Relaxed structures from a DFT study of these cases:
- the reaction GaCl3* + TMEDA(g) → GaCl3(TMEDA)* (TMEDA = tetramethylethylenediamine) at a top Ga atom (originally bonded to 3 O) on bare β-Ga2O3(010)
- the reaction GaCl3(TMEDA)* + 3 H* (on O) → Ga vacancy holding 3 H + GaCl3(TMEDA)(g) (TMEDA = tetramethylethylenediamine) at a top Ga atom (originally bonded to 3 O) on bare β-Ga2O3(010)
- the reaction Ga* + 3 HCl(g) + TMEDA(g) → Ga vacancy holding 3 H + GaCl3(TMEDA)(g) (TMEDA = tetramethylethylenediamine) at a top Ga atom (originally bonded to 3 O) on bare β-Ga2O3(010)
- the etch reaction 1/2 Ga2O3(s) + 3 HCl(g) + TMEDA(g) → GaCl3(TMEDA)(g) + 1.5 H2O(g) (TMEDA = tetramethylethylenediamine) of bulk Ga2O3 (C2/m)
- a top Ga atom (originally bonded to 3 O) carrying 3 Cl (the surface has 3 H on its O atoms) on bare β-Ga2O3(010)
- a top Ga atom (originally bonded to 3 O) carrying 3 Cl and 1 TMEDA (the surface has 3 H on its O atoms; TMEDA = tetramethylethylenediamine) on bare β-Ga2O3(010)

They can include metastable forms and reference structures, such as a clean host or a free molecule. Learned potentials proposed many of the starting structures, and made any amorphous part.

A slab (C6Cl3Ga48H19N2O72), relaxed in r2SCAN+rVV10 with the first 40 atoms held:
150
Lattice="11.595 0 0 -2.9132 11.8541 0 0 0 27.5" pbc="T T F"
O 1.456 0.069 6.014
O 7.253 0.069 6.014
O 1.499 3.641 6.036
O 7.296 3.641 6.036
O 4.134 3.983 6
O 9.931 3.983 6
O -1.263 7.878 6
O 4.535 7.878 6
O 1.372 8.219 6.035
O 7.17 8.219 6.035
O 1.416 11.791 6.014
O 7.213 11.791 6.014
Ga 1.415 1.8 6.404
Ga 7.213 1.8 6.404
Ga -0.049 4.481 6.366
Ga 5.748 4.481 6.366
Ga 2.92 7.38 6.366
Ga 8.718 7.38 6.366
Ga 1.456 10.06 6.404
Ga 7.253 10.06 6.404
Ga 4.34 0.983 7.488
Ga 10.137 0.983 7.488
Ga 3.006 4.064 7.471
Ga 8.803 4.064 7.471
Ga -0.135 7.796 7.471
Ga 5.663 7.796 7.471
Ga -1.469 10.877 7.488
Ga 4.329 10.877 7.488
O 0.099 5.854 7.574
O 5.896 5.854 7.574
O 2.772 6.006 7.574
O 8.57 6.006 7.574
O 0.068 2.008 7.723
O 5.866 2.008 7.723
O 2.818 2.07 7.684
O 8.616 2.07 7.684
O 0.053 9.79 7.684
O 5.85 9.79 7.684
O 2.803 9.852 7.722
O 8.6 9.852 7.722
O 4.188 4.074 9.033
O 4.305 0.017 9.125
O 1.562 3.882 9.109
O 7.372 3.887 9.109
O 9.994 4.086 9.057
O -1.315 7.778 9.064
O 4.497 7.788 9.074
O 1.318 7.983 9.139
O 7.115 7.981 9.149
O 4.38 11.826 9.13
O -1.431 11.851 9.079
O 7.179 11.853 9.082
Ga 1.335 1.899 9.237
Ga 7.128 1.889 9.24
Ga 0.017 4.936 9.192
Ga 5.809 4.904 9.164
Ga 8.663 6.931 9.202
Ga 2.868 6.954 9.19
Ga 7.344 9.949 9.244
Ga 1.55 9.962 9.275
Ga 2.99 4.012 10.504
Ga 8.809 4.034 10.535
Ga 10.121 1.046 10.562
O 8.565 2.074 10.641
Ga -0.147 7.847 10.565
Ga 5.681 7.832 10.57
O 0.094 9.768 10.623
Ga -1.437 10.818 10.57
Ga 4.323 1.01 10.675
O 0.14 1.894 10.717
O 5.913 1.933 10.697
O 2.763 2.042 10.652
O 0.058 5.945 10.706
O 2.834 5.924 10.691
O 5.886 5.927 10.668
O 8.671 5.952 10.739
O 5.916 9.797 10.692
O 8.53 9.973 10.743
Ga 4.363 10.827 10.673
O 2.753 9.968 10.784
O 4.258 3.941 11.967
O 1.525 3.868 12.083
O 7.339 3.891 12.079
O 10.059 3.922 12.074
O 4.467 7.827 12.103
O 7.286 0.041 12.236
O 9.996 0.125 12.178
Ga 5.795 4.882 12.178
O -1.304 7.919 12.167
O 1.496 8.003 12.224
O 7.168 7.965 12.231
O -1.336 11.788 12.16
O 4.323 0.031 12.27
Ga 1.332 1.848 12.308
Ga 6.993 1.96 12.309
Ga 0.001 4.936 12.283
Ga 2.928 6.835 12.305
Ga 8.733 6.942 12.345
Ga 7.35 10.045 12.319
Ga 1.727 9.979 12.443
H 3.816 11.438 12.915
Ga 2.955 3.998 13.322
Ga 10.139 1.523 13.353
Ga 8.726 4.161 13.389
Ga -1.444 10.422 13.373
Ga 0.107 7.728 13.499
Ga 5.727 7.828 13.475
H 4.963 10.011 13.466
O 0.14 9.651 13.64
O 5.882 9.714 13.62
Ga 4.334 1.178 13.738
O 5.827 2.143 13.708
O 2.815 2.214 13.675
O 5.689 5.915 13.741
O 0.168 1.962 13.758
O 8.602 2.352 13.789
O 3.124 5.731 13.781
O 0.049 5.947 13.759
O 8.578 5.874 13.81
O 8.525 9.967 13.78
O 3.077 10.115 13.793
H 4.704 5.812 13.98
H 5.201 11.834 14.615
H 6.709 0.848 15.255
C 7.636 0.346 15.518
Cl 4.066 0.002 15.64
Cl 4.648 7.865 15.647
Cl 1.386 7.969 15.608
Ga 3.048 9.637 15.55
H 6.323 10.214 15.773
H 8.296 1.068 16.007
N 4.501 11.055 16.424
C 5.848 10.492 16.71
H 6.441 11.268 17.207
H 5.788 9.613 17.343
H 5.937 0.296 17.409
H 0.527 9.366 17.624
C 3.907 11.569 17.675
N 2.607 9.513 17.922
H 2.074 7.477 18.006
H 1.098 10.988 18.034
H 7.537 0.386 18.163
H 3.804 7.794 18.179
C 1.226 9.929 18.238
C 2.81 8.146 18.442
C 3.554 10.425 18.59
H 4.448 9.861 18.852
H 1.024 9.737 19.299
H 2.699 8.15 19.533
H 3.124 10.802 19.525

A slab (C6Cl3Ga48H19N2O72), relaxed in r2SCAN+rVV10 with the first 40 atoms held:
150
Lattice="11.595 0 0 -2.9132 11.8541 0 0 0 27.5" pbc="T T F"
O 1.456 0.069 6.014
O 7.253 0.069 6.014
O 1.499 3.641 6.036
O 7.296 3.641 6.036
O 4.134 3.983 6
O 9.931 3.983 6
O -1.263 7.878 6
O 4.535 7.878 6
O 1.372 8.219 6.035
O 7.17 8.219 6.035
O 1.416 11.791 6.014
O 7.213 11.791 6.014
Ga 1.415 1.8 6.404
Ga 7.213 1.8 6.404
Ga -0.049 4.481 6.366
Ga 5.748 4.481 6.366
Ga 2.92 7.38 6.366
Ga 8.718 7.38 6.366
Ga 1.456 10.06 6.404
Ga 7.253 10.06 6.404
Ga 4.34 0.983 7.488
Ga 10.137 0.983 7.488
Ga 3.006 4.064 7.471
Ga 8.803 4.064 7.471
Ga -0.135 7.796 7.471
Ga 5.663 7.796 7.471
Ga -1.469 10.877 7.488
Ga 4.329 10.877 7.488
O 0.099 5.854 7.574
O 5.896 5.854 7.574
O 2.772 6.006 7.574
O 8.57 6.006 7.574
O 0.068 2.008 7.723
O 5.866 2.008 7.723
O 2.818 2.07 7.684
O 8.616 2.07 7.684
O 0.053 9.79 7.684
O 5.85 9.79 7.684
O 2.803 9.852 7.722
O 8.6 9.852 7.722
O 4.188 4.074 9.033
O 4.305 0.017 9.125
O 1.562 3.882 9.108
O 7.372 3.887 9.109
O 9.994 4.086 9.057
O -1.315 7.778 9.064
O 4.497 7.788 9.075
O 1.318 7.983 9.14
O 7.115 7.982 9.149
O 4.38 11.826 9.13
O -1.431 11.851 9.08
O 7.179 11.852 9.082
Ga 1.335 1.899 9.237
Ga 7.127 1.888 9.24
Ga 0.017 4.936 9.192
Ga 5.809 4.904 9.164
Ga 8.663 6.931 9.202
Ga 2.869 6.954 9.19
Ga 7.344 9.949 9.244
Ga 1.55 9.962 9.275
Ga 2.99 4.013 10.504
Ga 8.808 4.034 10.535
Ga 10.121 1.047 10.562
O 8.565 2.074 10.642
Ga -0.146 7.847 10.566
Ga 5.681 7.833 10.571
O 0.094 9.768 10.623
Ga -1.437 10.818 10.57
Ga 4.323 1.01 10.675
O 0.141 1.894 10.717
O 5.913 1.933 10.698
O 2.763 2.042 10.652
O 0.057 5.945 10.706
O 2.835 5.925 10.69
O 5.886 5.928 10.668
O 8.671 5.952 10.739
O 5.916 9.797 10.692
O 8.53 9.973 10.744
Ga 4.363 10.828 10.673
O 2.753 9.968 10.784
O 4.258 3.941 11.967
O 1.525 3.869 12.083
O 7.338 3.891 12.078
O 10.059 3.922 12.075
O 4.466 7.827 12.104
O 7.286 0.041 12.236
O 9.997 0.126 12.178
Ga 5.794 4.883 12.178
O -1.305 7.919 12.167
O 1.495 8.003 12.224
O 7.168 7.965 12.231
O -1.337 11.788 12.16
O 4.323 0.031 12.27
Ga 1.334 1.848 12.308
Ga 6.993 1.961 12.309
Ga 0.001 4.935 12.283
Ga 2.928 6.835 12.305
Ga 8.733 6.942 12.345
Ga 7.349 10.046 12.32
Ga 1.726 9.979 12.443
H 3.815 11.438 12.915
Ga 2.955 3.998 13.322
Ga 10.139 1.526 13.351
Ga 8.725 4.161 13.389
Ga -1.444 10.422 13.373
Ga 0.106 7.727 13.499
Ga 5.726 7.828 13.475
H 4.961 10.011 13.466
O 0.14 9.651 13.641
O 5.881 9.714 13.62
Ga 4.334 1.179 13.739
O 5.827 2.143 13.708
O 2.814 2.215 13.675
O 5.689 5.915 13.741
O 0.168 1.963 13.758
O 8.602 2.353 13.789
O 3.124 5.732 13.782
O 0.049 5.947 13.759
O 8.578 5.874 13.81
O 8.524 9.967 13.78
O 3.076 10.115 13.794
H 4.703 5.812 13.98
H 5.201 11.835 14.616
H 6.709 0.848 15.257
C 7.636 0.346 15.519
Cl 4.064 0.005 15.641
Cl 4.649 7.864 15.647
Cl 1.387 7.968 15.607
Ga 3.049 9.635 15.551
H 6.323 10.214 15.772
H 8.296 1.067 16.009
N 4.501 11.054 16.423
C 5.848 10.49 16.71
H 6.44 11.265 17.209
H 5.788 9.611 17.341
H 5.938 0.294 17.41
H 0.524 9.377 17.616
C 3.908 11.566 17.676
N 2.604 9.512 17.921
H 2.063 7.477 18.01
H 1.102 10.993 18.039
H 7.538 0.381 18.164
H 3.795 7.787 18.177
C 1.224 9.932 18.236
C 2.803 8.144 18.442
C 3.554 10.421 18.589
H 4.448 9.855 18.849
H 1.019 9.734 19.295
H 2.696 8.151 19.534
H 3.125 10.797 19.525

A slab (C6Cl3Ga48H19N2O72), relaxed in r2SCAN+rVV10 with the first 40 atoms held:
150
Lattice="11.595 0 0 -2.9132 11.8541 0 0 0 27.5" pbc="T T F"
O 1.456 0.069 6.014
O 7.253 0.069 6.014
O 1.499 3.641 6.036
O 7.296 3.641 6.036
O 4.134 3.983 6
O 9.931 3.983 6
O -1.263 7.878 6
O 4.535 7.878 6
O 1.372 8.219 6.035
O 7.17 8.219 6.035
O 1.416 11.791 6.014
O 7.213 11.791 6.014
Ga 1.415 1.8 6.404
Ga 7.213 1.8 6.404
Ga -0.049 4.481 6.366
Ga 5.748 4.481 6.366
Ga 2.92 7.38 6.366
Ga 8.718 7.38 6.366
Ga 1.456 10.06 6.404
Ga 7.253 10.06 6.404
Ga 4.34 0.983 7.488
Ga 10.137 0.983 7.488
Ga 3.006 4.064 7.471
Ga 8.803 4.064 7.471
Ga -0.135 7.796 7.471
Ga 5.663 7.796 7.471
Ga -1.469 10.877 7.488
Ga 4.329 10.877 7.488
O 0.099 5.854 7.574
O 5.896 5.854 7.574
O 2.772 6.006 7.574
O 8.57 6.006 7.574
O 0.068 2.008 7.723
O 5.866 2.008 7.723
O 2.818 2.07 7.684
O 8.616 2.07 7.684
O 0.053 9.79 7.684
O 5.85 9.79 7.684
O 2.803 9.852 7.722
O 8.6 9.852 7.722
O 4.189 4.075 9.037
O 1.483 0 9.08
O 4.301 0.015 9.119
O 10.094 0.003 9.082
O 1.564 3.885 9.108
O 7.37 3.888 9.113
O 9.993 4.083 9.058
O -1.315 7.774 9.065
O 4.498 7.781 9.076
O 1.317 7.98 9.14
O 7.115 7.977 9.145
O 4.379 11.831 9.128
Ga 1.334 1.904 9.236
Ga 7.125 1.891 9.241
Ga 0.016 4.934 9.192
Ga 5.809 4.907 9.169
Ga 8.662 6.928 9.204
Ga 2.869 6.951 9.192
Ga 7.339 9.949 9.238
Ga 1.55 9.959 9.27
Ga 2.994 4.014 10.51
Ga 8.807 4.033 10.538
Ga 10.119 1.057 10.559
O 8.559 2.08 10.644
Ga -0.149 7.842 10.569
Ga 5.682 7.832 10.575
O 0.094 9.767 10.625
Ga -1.435 10.82 10.569
Ga 4.316 1.018 10.66
O 0.138 1.906 10.714
O 5.907 1.935 10.698
O 2.76 2.051 10.652
O 0.052 5.937 10.709
O 2.829 5.92 10.694
O 5.881 5.926 10.677
O 8.665 5.944 10.739
O 5.915 9.796 10.666
O 8.533 9.968 10.733
Ga 4.365 10.83 10.672
O 2.753 9.973 10.775
O 4.261 3.946 11.987
O 1.52 3.867 12.095
O 7.316 3.882 12.108
O 10.048 3.913 12.084
O 4.452 7.826 12.1
O 4.29 0.034 12.245
O 7.286 0.043 12.236
O 10.002 0.131 12.168
Ga 5.79 4.909 12.205
O -1.312 7.905 12.165
O 1.487 8.004 12.212
O 7.159 7.951 12.225
O -1.35 11.794 12.159
Ga 1.318 1.853 12.31
Ga 6.979 1.952 12.312
Ga -0.01 4.932 12.288
Ga 2.918 6.835 12.309
Ga 8.722 6.932 12.35
Ga 7.359 10.047 12.297
Ga 1.706 9.985 12.414
H 3.801 11.443 12.915
Ga 2.949 4.001 13.332
Ga 10.128 1.511 13.363
Ga 8.718 4.142 13.403
H 4.98 10.073 13.415
Ga -1.454 10.427 13.372
Ga 0.102 7.726 13.495
Ga 5.706 7.858 13.48
O 5.883 9.728 13.52
O 0.128 9.649 13.62
Ga 4.311 1.155 13.723
O 5.828 2.076 13.733
O 2.81 2.214 13.688
O 0.158 1.958 13.763
O 8.592 2.333 13.82
O 3.115 5.738 13.792
O 0.05 5.946 13.761
O 8.571 5.86 13.814
O 5.665 5.951 13.771
O 8.518 9.964 13.771
O 3.043 10.209 13.773
H 4.675 5.843 14.002
H 5.552 11.747 14.775
H 6.683 1.293 15.419
Cl 1.443 7.987 15.551
Ga 2.904 9.866 15.553
Cl 1.027 11.77 15.615
Cl 4.713 8.135 15.681
H 6.111 10.396 15.769
C 5.684 11.392 15.793
H 9.262 0.223 16.333
C 6.816 0.948 16.445
N 4.362 11.39 16.455
H 7.586 1.562 16.927
H 5.875 1.061 16.971
H 0.515 8.936 17.745
H 2.513 7.537 17.81
H 5.147 10.03 17.828
C 4.56 10.95 17.848
N 2.494 9.645 17.855
H 0.662 10.697 17.864
H 4.061 8.265 18.234
C 1.063 9.749 18.211
C 2.986 8.344 18.362
H 5.14 11.708 18.388
C 3.231 10.731 18.523
H 2.623 11.634 18.469
H 0.96 9.685 19.301
H 2.737 8.262 19.426
H 3.372 10.489 19.584

A slab (C6Cl3Ga48H19N2O72), relaxed in r2SCAN+rVV10 with the first 40 atoms held:
150
Lattice="11.595 0 0 -2.9132 11.8541 0 0 0 27.5" pbc="T T F"
O 1.456 0.069 6.014
O 7.253 0.069 6.014
O 1.499 3.641 6.036
O 7.296 3.641 6.036
O 4.134 3.983 6
O 9.931 3.983 6
O -1.263 7.878 6
O 4.535 7.878 6
O 1.372 8.219 6.035
O 7.17 8.219 6.035
O 1.416 11.791 6.014
O 7.213 11.791 6.014
Ga 1.415 1.8 6.404
Ga 7.213 1.8 6.404
Ga -0.049 4.481 6.366
Ga 5.748 4.481 6.366
Ga 2.92 7.38 6.366
Ga 8.718 7.38 6.366
Ga 1.456 10.06 6.404
Ga 7.253 10.06 6.404
Ga 4.34 0.983 7.488
Ga 10.137 0.983 7.488
Ga 3.006 4.064 7.471
Ga 8.803 4.064 7.471
Ga -0.135 7.796 7.471
Ga 5.663 7.796 7.471
Ga -1.469 10.877 7.488
Ga 4.329 10.877 7.488
O 0.099 5.854 7.574
O 5.896 5.854 7.574
O 2.772 6.006 7.574
O 8.57 6.006 7.574
O 0.068 2.008 7.723
O 5.866 2.008 7.723
O 2.818 2.07 7.684
O 8.616 2.07 7.684
O 0.053 9.79 7.684
O 5.85 9.79 7.684
O 2.803 9.852 7.722
O 8.6 9.852 7.722
O 4.191 4.076 9.03
O 1.482 0 9.079
O 4.301 0.017 9.125
O 10.094 0.001 9.082
O 1.563 3.883 9.113
O 7.373 3.885 9.109
O 9.993 4.084 9.057
O -1.317 7.776 9.063
O 4.498 7.791 9.073
O 1.318 7.984 9.143
O 7.115 7.983 9.141
O 4.378 11.825 9.133
Ga 1.333 1.901 9.237
Ga 7.126 1.887 9.242
Ga 0.014 4.936 9.192
Ga 5.814 4.907 9.173
Ga 8.66 6.931 9.2
Ga 2.871 6.96 9.179
Ga 7.344 9.952 9.244
Ga 1.548 9.963 9.277
Ga 3.001 4.011 10.498
Ga 8.803 4.031 10.536
Ga 10.116 1.042 10.568
O 8.563 2.073 10.643
Ga -0.155 7.848 10.567
Ga 5.694 7.833 10.568
O 0.086 9.767 10.618
Ga -1.442 10.817 10.567
Ga 4.321 1.009 10.676
O 0.136 1.896 10.718
O 5.908 1.933 10.698
O 2.763 2.048 10.658
O 0.059 5.945 10.705
O 2.825 5.926 10.683
O 5.879 5.93 10.672
O 8.672 5.949 10.734
O 5.917 9.803 10.691
O 8.529 9.972 10.742
Ga 4.36 10.829 10.679
O 2.747 9.972 10.789
O 4.264 3.973 11.97
O 1.53 3.876 12.098
O 7.33 3.896 12.084
O 10.058 3.92 12.074
O 4.463 7.858 12.087
O 7.28 0.045 12.241
O 9.991 0.114 12.182
Ga 5.806 4.939 12.236
Ga 2.929 6.893 12.243
O -1.298 7.904 12.175
O 1.487 8.016 12.229
O 7.173 7.966 12.196
O -1.343 11.789 12.157
O 4.314 0.033 12.27
Ga 1.316 1.84 12.307
Ga 6.977 1.969 12.316
Ga -0.007 4.937 12.281
Ga 8.729 6.938 12.339
Ga 7.334 10.025 12.321
Ga 1.721 9.992 12.453
H 3.827 11.434 12.929
Ga 2.97 3.955 13.296
Ga 10.125 1.512 13.357
Ga 8.718 4.158 13.389
Ga -1.458 10.425 13.371
Ga 0.103 7.732 13.514
Ga 5.741 7.759 13.472
H 4.951 9.936 13.496
O 5.875 9.649 13.64
O 0.129 9.661 13.63
O 5.81 2.141 13.713
O 2.806 2.195 13.686
Ga 4.331 1.158 13.752
O 0.155 1.96 13.756
O 8.593 2.349 13.792
O 3.131 5.744 13.777
O 0.136 5.944 13.75
O 5.636 5.941 13.75
O 8.634 5.875 13.812
O 8.515 9.961 13.777
O 3.059 10.113 13.812
H 4.165 5.84 13.949
H 5.187 11.815 14.618
H 6.702 0.845 15.254
C 7.625 0.337 15.52
Cl 1.302 7.996 15.64
Ga 3.036 9.626 15.572
Cl 4.041 0.005 15.65
Cl 4.56 7.863 15.699
H 6.294 10.191 15.779
H 8.291 1.058 16.003
N 4.485 11.054 16.432
C 5.829 10.485 16.717
H 6.429 11.265 17.198
H 5.932 0.312 17.415
H 5.769 9.614 17.36
H 0.479 9.44 17.645
C 3.896 11.577 17.682
N 2.562 9.541 17.94
H 1.983 7.519 18.051
H 1.086 11.049 18.055
H 7.533 0.386 18.17
H 3.721 7.797 18.209
C 1.191 9.987 18.258
C 2.736 8.176 18.475
C 3.529 10.439 18.6
H 4.416 9.86 18.856
H 0.987 9.8 19.319
H 3.112 10.823 19.537
H 2.631 8.195 19.566

A slab (C6Cl3Ga48H19N2O72), relaxed in r2SCAN+rVV10 with the first 40 atoms held:
150
Lattice="11.595 0 0 -2.9132 11.8541 0 0 0 27.5" pbc="T T F"
O 1.456 0.069 6.014
O 7.253 0.069 6.014
O 1.499 3.641 6.036
O 7.296 3.641 6.036
O 4.134 3.983 6
O 9.931 3.983 6
O -1.263 7.878 6
O 4.535 7.878 6
O 1.372 8.219 6.035
O 7.17 8.219 6.035
O 1.416 11.791 6.014
O 7.213 11.791 6.014
Ga 1.415 1.8 6.404
Ga 7.213 1.8 6.404
Ga -0.049 4.481 6.366
Ga 5.748 4.481 6.366
Ga 2.92 7.38 6.366
Ga 8.718 7.38 6.366
Ga 1.456 10.06 6.404
Ga 7.253 10.06 6.404
Ga 4.34 0.983 7.488
Ga 10.137 0.983 7.488
Ga 3.006 4.064 7.471
Ga 8.803 4.064 7.471
Ga -0.135 7.796 7.471
Ga 5.663 7.796 7.471
Ga -1.469 10.877 7.488
Ga 4.329 10.877 7.488
O 0.099 5.854 7.574
O 5.896 5.854 7.574
O 2.772 6.006 7.574
O 8.57 6.006 7.574
O 0.068 2.008 7.723
O 5.866 2.008 7.723
O 2.818 2.07 7.684
O 8.616 2.07 7.684
O 0.053 9.79 7.684
O 5.85 9.79 7.684
O 2.803 9.852 7.722
O 8.6 9.852 7.722
O 4.196 4.082 9.038
O 9.994 4.088 9.034
O -1.345 7.786 9.032
O 4.288 0.014 9.113
O 10.098 0.02 9.127
O 1.569 3.874 9.105
O 7.361 3.877 9.129
O 4.491 7.785 9.07
O 1.294 7.988 9.113
O -1.416 11.834 9.11
O 4.347 11.824 9.115
Ga 1.335 1.886 9.243
Ga 0.023 4.906 9.179
Ga 5.813 4.921 9.175
Ga 8.636 6.926 9.197
Ga 2.865 6.96 9.179
O 7.117 7.995 9.155
Ga 1.531 9.967 9.183
Ga 7.151 1.879 9.263
Ga 7.329 9.974 9.291
Ga 2.999 4.034 10.512
Ga 8.825 3.998 10.517
Ga -0.175 7.797 10.489
Ga 4.316 1.035 10.641
O 2.787 2.082 10.638
O 8.609 2.068 10.617
Ga 5.679 7.869 10.58
O 0.058 9.781 10.635
O 5.862 9.781 10.636
Ga 4.333 10.799 10.644
Ga 10.124 1.003 10.685
O 0.144 1.863 10.732
O 5.934 1.874 10.742
O 0.071 5.931 10.677
O 2.858 5.948 10.681
O 8.626 5.918 10.716
O 5.882 5.957 10.676
O 2.718 9.942 10.711
Ga -1.491 10.894 10.679
O 8.51 10.026 10.808
O 4.265 3.996 12.003
O 10.071 3.998 12.031
O 7.295 3.795 12.133
O 1.52 3.929 12.064
O -1.333 7.858 12.051
O 1.47 7.987 12.116
Ga 1.379 9.948 12.054
O 1.661 0.052 12.211
Ga 5.814 4.907 12.188
O 4.502 7.872 12.164
O 1.428 11.836 12.22
O 4.477 11.844 12.205
O 9.976 0.026 12.33
Ga 1.253 1.956 12.329
Ga 0.006 4.989 12.299
Ga 2.957 6.875 12.289
Ga 8.715 6.888 12.315
O 7.236 8.028 12.253
Ga 6.929 1.875 12.412
H 5.439 11.739 12.432
Ga 7.613 9.97 12.571
Ga 8.774 4.006 13.347
Ga 2.953 4.142 13.342
Ga 0.011 7.764 13.351
Ga 5.748 7.862 13.544
Ga 4.133 1.145 13.676
O 0.092 2.069 13.744
O 2.769 2.373 13.697
O 6.054 5.96 13.695
O 0.317 9.589 13.653
Ga -1.1 10.825 13.736
Ga 10.15 1.216 13.78
O 5.729 1.907 13.805
O 8.593 2.222 13.759
O 8.557 5.755 13.775
O 2.997 5.86 13.786
O 0.012 6.036 13.783
O 8.947 10.002 13.812
H 7.049 5.86 13.928
O 6.135 9.656 13.935
H 3.622 10.783 14.005
O 2.897 0.105 14.854
H 3.119 9.328 14.916
C 3.222 10.41 14.948
H 7.425 0.799 15.106
H 2.348 0.857 15.135
H 2.236 10.843 15.146
Cl 4.823 7.7 15.713
Cl 10.201 0.109 15.79
Ga 6.129 9.783 15.829
N 4.144 10.791 16.042
C 7.113 0.416 16.069
H 6.112 0.809 16.273
Cl 7.991 8.619 16.318
H 7.809 0.768 16.823
H 3.355 9.252 17.216
C 3.573 10.315 17.32
H 2.628 10.838 17.51
N 5.824 9.882 18.167
H 4.888 7.995 18.351
H 6.654 7.964 18.384
C 4.547 10.562 18.448
H 6.98 11.62 18.443
H 7.871 10.091 18.55
H 4.739 11.629 18.559
C 5.774 8.511 18.713
C 6.941 10.595 18.807
H 4.125 10.209 19.396
H 5.743 8.56 19.808
H 6.81 10.601 19.896

A slab (C6Cl3Ga48H19N2O72), relaxed in r2SCAN+rVV10 with the first 40 atoms held:
150
Lattice="11.595 0 0 -2.9132 11.8541 0 0 0 27.5" pbc="T T F"
O 1.456 0.069 6.014
O 7.253 0.069 6.014
O 1.499 3.641 6.036
O 7.296 3.641 6.036
O 4.134 3.983 6
O 9.931 3.983 6
O -1.263 7.878 6
O 4.535 7.878 6
O 1.372 8.219 6.035
O 7.17 8.219 6.035
O 1.416 11.791 6.014
O 7.213 11.791 6.014
Ga 1.415 1.8 6.404
Ga 7.213 1.8 6.404
Ga -0.049 4.481 6.366
Ga 5.748 4.481 6.366
Ga 2.92 7.38 6.366
Ga 8.718 7.38 6.366
Ga 1.456 10.06 6.404
Ga 7.253 10.06 6.404
Ga 4.34 0.983 7.488
Ga 10.137 0.983 7.488
Ga 3.006 4.064 7.471
Ga 8.803 4.064 7.471
Ga -0.135 7.796 7.471
Ga 5.663 7.796 7.471
Ga -1.469 10.877 7.488
Ga 4.329 10.877 7.488
O 0.099 5.854 7.574
O 5.896 5.854 7.574
O 2.772 6.006 7.574
O 8.57 6.006 7.574
O 0.068 2.008 7.723
O 5.866 2.008 7.723
O 2.818 2.07 7.684
O 8.616 2.07 7.684
O 0.053 9.79 7.684
O 5.85 9.79 7.684
O 2.803 9.852 7.722
O 8.6 9.852 7.722
O 4.196 4.082 9.039
O 9.995 4.088 9.034
O -1.346 7.786 9.032
O 4.288 0.014 9.114
O 10.098 0.02 9.127
O 1.57 3.874 9.104
O 7.362 3.877 9.129
O 4.492 7.785 9.07
O 1.293 7.988 9.113
O -1.415 11.834 9.11
O 4.347 11.824 9.115
Ga 1.336 1.886 9.242
Ga 0.024 4.906 9.179
Ga 5.813 4.921 9.175
Ga 8.636 6.925 9.197
Ga 2.865 6.961 9.179
O 7.117 7.995 9.155
Ga 1.532 9.967 9.184
Ga 7.151 1.879 9.263
Ga 7.329 9.974 9.291
Ga 2.999 4.034 10.513
Ga 8.828 3.998 10.517
Ga -0.176 7.797 10.489
Ga 4.316 1.034 10.642
O 2.787 2.083 10.64
O 8.61 2.069 10.616
Ga 5.679 7.868 10.581
O 0.059 9.78 10.635
O 5.862 9.781 10.637
Ga 4.334 10.799 10.644
Ga 10.124 1.003 10.684
O 0.144 1.864 10.731
O 5.934 1.873 10.743
O 0.071 5.931 10.677
O 2.859 5.949 10.682
O 8.627 5.917 10.717
O 5.883 5.956 10.676
O 2.718 9.942 10.712
Ga -1.49 10.893 10.678
O 8.511 10.025 10.807
O 4.267 3.997 12.003
O 10.072 3.996 12.032
O 7.295 3.793 12.136
O 1.522 3.929 12.063
O -1.333 7.858 12.052
O 1.472 7.988 12.119
Ga 1.38 9.948 12.056
O 1.664 0.052 12.209
Ga 5.817 4.908 12.189
O 4.503 7.872 12.163
O 1.429 11.836 12.222
O 4.477 11.845 12.206
O 9.976 0.027 12.328
Ga 1.256 1.955 12.325
Ga 0.007 4.989 12.299
Ga 2.958 6.875 12.289
Ga 8.716 6.888 12.316
O 7.237 8.028 12.254
Ga 6.926 1.875 12.414
H 5.439 11.74 12.433
Ga 7.612 9.97 12.569
Ga 8.776 4.005 13.348
Ga 2.955 4.142 13.342
Ga 0.012 7.764 13.352
Ga 5.746 7.864 13.545
Ga 4.134 1.144 13.678
O 0.098 2.066 13.743
O 2.772 2.374 13.697
O 6.055 5.961 13.697
O 0.317 9.59 13.654
Ga -1.101 10.825 13.735
Ga 10.155 1.216 13.779
O 5.731 1.904 13.81
O 8.598 2.222 13.762
O 8.558 5.753 13.774
O 2.996 5.859 13.786
O 0.013 6.035 13.784
O 8.947 10.003 13.81
H 7.05 5.86 13.93
O 6.132 9.66 13.93
H 3.618 10.799 14.017
O 2.892 0.107 14.854
H 3.108 9.349 14.933
C 3.222 10.43 14.963
H 7.433 0.813 15.112
H 2.343 0.862 15.127
H 2.242 10.873 15.17
Cl 4.807 7.707 15.703
Cl 10.214 0.103 15.789
Ga 6.129 9.788 15.823
C 7.131 0.429 16.078
N 4.155 10.805 16.05
H 6.133 0.825 16.293
Cl 7.978 8.596 16.296
H 7.836 0.778 16.824
H 3.365 9.27 17.23
C 3.591 10.331 17.333
H 2.651 10.861 17.529
N 5.84 9.871 18.164
H 4.878 7.997 18.338
H 6.642 7.941 18.372
H 7.033 11.585 18.439
H 7.889 10.038 18.549
C 4.575 10.57 18.453
H 4.782 11.634 18.558
C 5.77 8.498 18.703
C 6.971 10.562 18.804
H 4.156 10.226 19.405
H 5.739 8.541 19.798
H 6.839 10.571 19.893
